Relaxed surfaces of Ga3Ru2Ti2Rh2 (I4/mmm)

Miller indices refer to the conventional cell with roughly a = 3.1 Å, c = 26.7 Å. A slab's termination, or an adsorbate's site, needn't be the most stable one. Unless it was free, the lattice is the bulk crystal's, which may come from another functional.

A (001) slab (3 Ga, 2 Rh, 2 Ru and 2 Ti atoms), relaxed in r2SCAN:
9
Lattice="3.1271 0 0 0 3.1271 0 0 0 26.2018" pbc="T T F"
Ga 0 0 7.375
Rh 1.564 1.564 8.619
Ti 0 0 10.243
Ru 1.564 1.564 11.621
Ga 0 0 13.101
Ru 1.564 1.564 14.581
Ti 0 0 15.959
Rh 1.564 1.564 17.582
Ga 0 0 18.826

A (001) slab with H2O added as an adsorbate (12 Ga, 2 H, 1 O, 8 Rh, 8 Ru and 8 Ti atoms), relaxed in r2SCAN with the first 20 atoms held:
39
Lattice="6.2542 0 0 0 6.2542 0 0 0 26.2018" pbc="T T F"
Ga 0 0 6.125
Ga 3.127 0 6.125
Ga 0 3.127 6.125
Ga 3.127 3.127 6.125
Rh 1.564 1.564 7.369
Rh 4.691 1.564 7.369
Rh 1.564 4.691 7.369
Rh 4.691 4.691 7.369
Ti 0 0 8.993
Ti 3.127 0 8.993
Ti 0 3.127 8.993
Ti 3.127 3.127 8.993
Ru 1.564 1.564 10.371
Ru 4.691 1.564 10.371
Ru 1.564 4.691 10.371
Ru 4.691 4.691 10.371
Ga 0 0 11.851
Ga 3.127 0 11.851
Ga 0 3.127 11.851
Ga 3.127 3.127 11.851
Ru 1.562 1.562 13.334
Ru 4.691 1.565 13.331
Ru 1.563 4.692 13.334
Ru 4.691 4.69 13.33
Ti 0.002 0 14.709
Ti 3.127 0.001 14.714
Ti 0.005 3.128 14.721
Ti 3.126 3.127 14.695
Rh 4.7 1.589 16.328
Rh 4.697 4.663 16.325
Rh 1.555 1.529 16.35
Rh 1.56 4.729 16.352
Ga 3.102 3.126 17.545
Ga 3.175 0.002 17.585
Ga 0.021 3.131 17.615
Ga 6.184 6.25 17.581
O 0.3 0.029 19.742
H 0.829 0.84 19.779
H 0.949 5.564 19.786

A (001) slab with H2O added as an adsorbate (12 Ga, 2 H, 1 O, 8 Rh, 8 Ru and 8 Ti atoms), relaxed in r2SCAN with the first 20 atoms held:
39
Lattice="6.2542 0 0 0 6.2542 0 0 0 26.2018" pbc="T T F"
Ga 0 0 6.125
Ga 3.127 0 6.125
Ga 0 3.127 6.125
Ga 3.127 3.127 6.125
Rh 1.564 1.564 7.369
Rh 4.691 1.564 7.369
Rh 1.564 4.691 7.369
Rh 4.691 4.691 7.369
Ti 0 0 8.993
Ti 3.127 0 8.993
Ti 0 3.127 8.993
Ti 3.127 3.127 8.993
Ru 1.564 1.564 10.371
Ru 4.691 1.564 10.371
Ru 1.564 4.691 10.371
Ru 4.691 4.691 10.371
Ga 0 0 11.851
Ga 3.127 0 11.851
Ga 0 3.127 11.851
Ga 3.127 3.127 11.851
Ru 1.564 1.564 13.33
Ru 4.691 1.563 13.332
Ru 1.564 4.69 13.329
Ru 4.691 4.691 13.334
Ti -0.001 3.128 14.706
Ti 3.128 3.128 14.706
Ti 3.128 6.252 14.704
Ti 6.253 6.252 14.704
Rh 1.564 1.556 16.33
Rh 4.691 1.567 16.339
Rh 1.564 4.692 16.331
Rh 4.691 4.691 16.356
Ga 0.007 0.006 17.571
Ga 3.12 0.006 17.571
Ga 0.011 3.122 17.575
Ga 3.116 3.122 17.575
H 0.807 5.163 20.688
H 2.32 5.163 20.688
O 1.564 5.753 20.759

A (001) slab with NH3 added as an adsorbate (12 Ga, 3 H, 1 N, 8 Rh, 8 Ru and 8 Ti atoms), relaxed in r2SCAN with the first 20 atoms held:
40
Lattice="6.2542 0 0 0 6.2542 0 0 0 26.2018" pbc="T T F"
Ga 0 0 6.125
Ga 3.127 0 6.125
Ga 0 3.127 6.125
Ga 3.127 3.127 6.125
Rh 1.564 1.564 7.369
Rh 4.691 1.564 7.369
Rh 1.564 4.691 7.369
Rh 4.691 4.691 7.369
Ti 0 0 8.993
Ti 3.127 0 8.993
Ti 0 3.127 8.993
Ti 3.127 3.127 8.993
Ru 1.564 1.564 10.371
Ru 4.691 1.564 10.371
Ru 1.564 4.691 10.371
Ru 4.691 4.691 10.371
Ga 0 0 11.851
Ga 3.127 0 11.851
Ga 0 3.127 11.851
Ga 3.127 3.127 11.851
Ru 1.563 1.563 13.328
Ru 4.691 1.563 13.329
Ru 1.563 4.691 13.327
Ru 4.691 4.692 13.328
Ti 0 0 14.717
Ti 3.127 0 14.725
Ti 0 3.127 14.725
Ti 3.127 3.127 14.689
Rh 1.552 1.555 16.331
Rh 4.701 1.553 16.33
Rh 1.555 4.7 16.327
Rh 4.699 4.701 16.326
Ga 3.127 3.127 17.531
Ga 3.126 0.002 17.632
Ga 6.253 3.132 17.632
Ga 6.253 6.254 17.612
N 0.001 6.229 19.714
H 0.819 5.723 20.036
H 5.412 5.769 20.041
H 0.029 0.929 20.06
